Relaxed structures: Fm-3m InTe(100) on C2/m Al2O3(100)

4 cells of InTe(100) on 5 of Al2O3(100), with [001] along [011]; the film is strained by +4.7% and +1.2% in the plane and −1.6% along its normal. The learned potential PET-MAD placed the film on the substrate, for up to three pairs of terminations. DFT then relaxed up to 6 Å on each side of the interface, with the rest of the substrate held and the rest of the film rigid, and the same atoms of each slab alone.

The interface (80 Al, 16 In, 120 O and 16 Te atoms), relaxed in r2SCAN+rVV10:
232
Lattice="2.9028 5.6097 0 -11.6114 5.6097 0 0 0 48" pbc="T T F"
O -1.451 1.139 7.257
O -7.258 4.311 7.282
O -4.355 4.311 7.282
O -1.452 4.311 7.282
O 1.451 4.311 7.282
O -10.16 6.749 7.257
O -7.257 6.749 7.257
O -4.354 6.749 7.257
O -1.451 6.749 7.257
O -7.258 9.92 7.282
Al -8.708 5.534 7.516
Al -5.805 5.534 7.516
Al -2.902 5.534 7.516
Al 0 5.534 7.516
Al -8.708 11.144 7.516
Al -4.354 2.719 8.096
Al -1.451 2.719 8.096
Al -10.159 8.329 8.096
Al -7.256 8.329 8.096
Al -4.354 8.329 8.096
O -2.902 2.703 9.111
O 0.001 2.703 9.111
O -8.708 8.312 9.111
O -5.805 8.312 9.111
O -2.902 8.312 9.111
O -8.708 5.559 9.335
O -5.805 5.559 9.335
O -2.902 5.559 9.335
O 0.001 5.559 9.335
O -8.708 11.168 9.335
Al -10.159 5.522 10.301
Al -7.256 5.522 10.301
Al -4.354 5.522 10.301
Al -1.451 5.522 10.301
Al 1.452 5.522 10.301
Al -2.902 2.798 10.993
Al 0.001 2.798 10.993
Al -8.708 8.408 10.993
Al -5.805 8.408 10.993
Al -2.902 8.408 10.993
O -7.256 3.965 11.085
O -4.354 3.965 11.085
O -1.451 3.965 11.085
O 1.452 3.965 11.085
O -7.256 9.575 11.085
O -1.451 1.454 11.191
O -10.159 7.064 11.191
O -7.256 7.064 11.191
O -4.353 7.064 11.191
O -1.451 7.064 11.191
O -2.903 2.636 12.939
O 0 2.636 12.939
O -8.709 8.245 12.939
O -5.806 8.245 12.939
O -2.903 8.245 12.939
O 0 0.106 13.067
Al -1.451 1.284 13.109
O -8.709 5.715 13.067
O -5.806 5.715 13.067
O -2.903 5.715 13.067
O 0 5.715 13.067
Al -10.16 6.894 13.109
Al -7.257 6.894 13.109
Al -4.354 6.894 13.109
Al -1.451 6.894 13.109
Al -5.806 4.162 13.877
Al -2.903 4.162 13.877
Al 0 4.162 13.877
Al -8.709 9.772 13.877
Al -5.806 9.772 13.877
O -7.257 4.113 14.858
O -4.354 4.113 14.858
O -1.451 4.113 14.858
O 1.451 4.113 14.858
O -7.257 9.722 14.858
O -1.451 1.406 14.967
O -10.16 7.016 14.967
O -7.257 7.016 14.967
O -4.354 7.016 14.967
O -1.451 7.016 14.967
Al 0 1.357 15.949
Al -8.709 6.966 15.949
Al -5.806 6.966 15.949
Al -2.903 6.966 15.949
Al 0 6.966 15.949
Al -7.257 4.235 16.717
Al -4.354 4.235 16.717
Al -1.451 4.235 16.717
Al 1.451 4.235 16.717
Al -7.257 9.845 16.717
O -8.709 5.413 16.759
O -5.806 5.413 16.759
O -2.903 5.413 16.759
O 0 5.413 16.759
O -8.709 11.023 16.759
O -5.806 2.883 16.887
O -2.903 2.883 16.887
O 0 2.883 16.887
O -8.709 8.493 16.887
O -5.806 8.493 16.887
O -7.257 4.061 18.64
O -4.354 4.061 18.64
O -1.451 4.061 18.64
O 1.451 4.061 18.64
O -7.257 9.671 18.64
O -1.451 1.531 18.768
Al -2.903 2.709 18.81
Al 0 2.709 18.81
O -10.16 7.141 18.768
O -7.257 7.141 18.768
O -4.354 7.141 18.768
O -1.451 7.141 18.768
Al -8.709 8.319 18.81
Al -5.806 8.319 18.81
Al -2.903 8.319 18.81
Al -10.16 5.587 19.578
Al -7.257 5.587 19.578
Al -4.354 5.587 19.578
Al -1.451 5.587 19.578
Al 1.451 5.587 19.578
O -8.709 5.538 20.56
O -5.806 5.538 20.56
O -2.903 5.538 20.56
O 0 5.538 20.56
O -8.709 11.148 20.56
O -5.806 2.831 20.669
O -2.903 2.831 20.669
O 0 2.831 20.669
O -8.709 8.441 20.669
O -5.806 8.441 20.669
Al -4.354 2.782 21.651
Al -1.451 2.782 21.651
Al -10.16 8.391 21.651
Al -7.257 8.391 21.651
Al -4.354 8.392 21.651
Al 0 0.05 22.419
Al -8.709 5.66 22.419
Al -5.806 5.66 22.419
Al -2.903 5.66 22.419
Al 0 5.66 22.419
O -1.451 1.228 22.461
O -10.16 6.838 22.461
O -7.257 6.838 22.461
O -4.354 6.838 22.461
O -1.451 6.838 22.461
O -7.257 4.308 22.589
O -4.354 4.308 22.589
O -1.451 4.308 22.589
O 1.451 4.308 22.589
O -7.257 9.918 22.589
O -8.708 5.488 24.346
O -5.807 5.488 24.345
O -2.901 5.485 24.342
O 0 5.483 24.343
O -8.707 11.095 24.346
O -5.804 2.976 24.458
O -2.904 2.974 24.455
O 0.001 2.97 24.458
Al -7.256 4.143 24.534
Al -4.353 4.144 24.537
Al -1.451 4.139 24.537
Al 1.451 4.139 24.534
O -8.708 8.58 24.46
O -5.806 8.583 24.461
Al -7.257 9.751 24.534
Al -2.902 1.416 25.233
Al 0.007 1.414 25.245
Al -5.812 7.026 25.247
Al -2.902 7.027 25.233
Al -8.707 7.025 25.25
O -1.453 1.384 26.2
O -10.156 6.988 26.221
O -7.26 6.992 26.224
O -4.352 6.982 26.199
O -1.451 6.988 26.202
O -7.252 4.248 26.41
O -4.348 4.238 26.42
O -1.456 4.236 26.421
O 1.447 4.229 26.412
O -7.257 9.848 26.413
Al -8.705 4.228 27.416
Al -5.803 4.224 27.425
Al -2.902 4.22 27.439
Al -0.001 4.215 27.428
Al -8.711 9.82 27.417
Al -1.449 1.401 28.017
Al -4.355 7.02 28.015
Al -1.45 7.016 28.021
Al -10.166 7.007 28.052
Al -7.249 7.022 28.056
O -0.012 0.177 28.239
O -0.004 2.63 28.246
O 0.002 5.799 28.249
O -2.904 8.238 28.22
O -5.791 8.25 28.213
O -2.902 2.632 28.257
O -8.703 5.789 28.286
O -5.798 5.796 28.27
O -2.902 5.795 28.284
O -8.714 8.247 28.262
Te -6.571 7.647 31.438
Te -5.08 3.465 31.481
Te -0.729 4.862 31.489
Te -10.854 6.296 31.457
In -2.191 2.098 31.625
In -8.017 4.845 31.586
In -3.609 6.223 31.617
In -9.394 9.101 31.593
In -5.071 3.456 34.47
Te -7.984 4.843 34.538
In -0.7 4.86 34.473
In -10.841 6.284 34.475
In -6.533 7.644 34.469
Te -9.435 9.1 34.543
Te -2.181 2.065 34.554
Te -3.63 6.265 34.55
Te -5.082 3.467 37.566
Te -0.727 4.87 37.566
Te -10.887 6.272 37.566
Te -6.533 7.674 37.566
In -2.166 2.062 37.718
In -7.972 4.867 37.718
In -3.618 6.269 37.718
In -9.423 9.074 37.718
In -5.075 3.461 40.577
In -0.72 4.863 40.577
In -10.88 6.266 40.577
In -6.526 7.668 40.577
Te -2.175 2.062 40.774
Te -7.981 4.867 40.774
Te -3.627 6.27 40.774
Te -9.432 9.075 40.774

The strained slab of Fm-3m InTe(100) alone (16 In and 16 Te atoms), relaxed in r2SCAN+rVV10:
32
Lattice="2.9028 5.6097 0 -11.6114 5.6097 0 0 0 23.04" pbc="T T F"
Te -5.113 3.494 6.853
Te -0.759 4.896 6.853
Te -10.918 6.298 6.853
Te -6.564 7.701 6.853
In -2.208 2.091 7.071
In -8.014 4.896 7.071
In -3.66 6.298 7.071
In -9.465 9.103 7.071
In -5.109 3.49 9.891
In -0.755 4.892 9.891
In -10.915 6.295 9.891
In -6.56 7.697 9.891
Te -2.212 2.09 10.002
Te -8.018 4.895 10.002
Te -3.663 6.298 10.002
Te -9.469 9.102 10.002
Te -5.116 3.487 13.027
Te -0.762 4.889 13.027
Te -10.922 6.292 13.027
Te -6.567 7.694 13.027
In -2.2 2.082 13.179
In -8.006 4.887 13.179
In -3.652 6.289 13.179
In -9.458 9.094 13.179
In -5.109 3.481 16.038
In -0.755 4.883 16.038
In -10.915 6.285 16.038
In -6.56 7.688 16.038
Te -2.21 2.082 16.235
Te -8.015 4.887 16.235
Te -3.661 6.289 16.235
Te -9.467 9.094 16.235
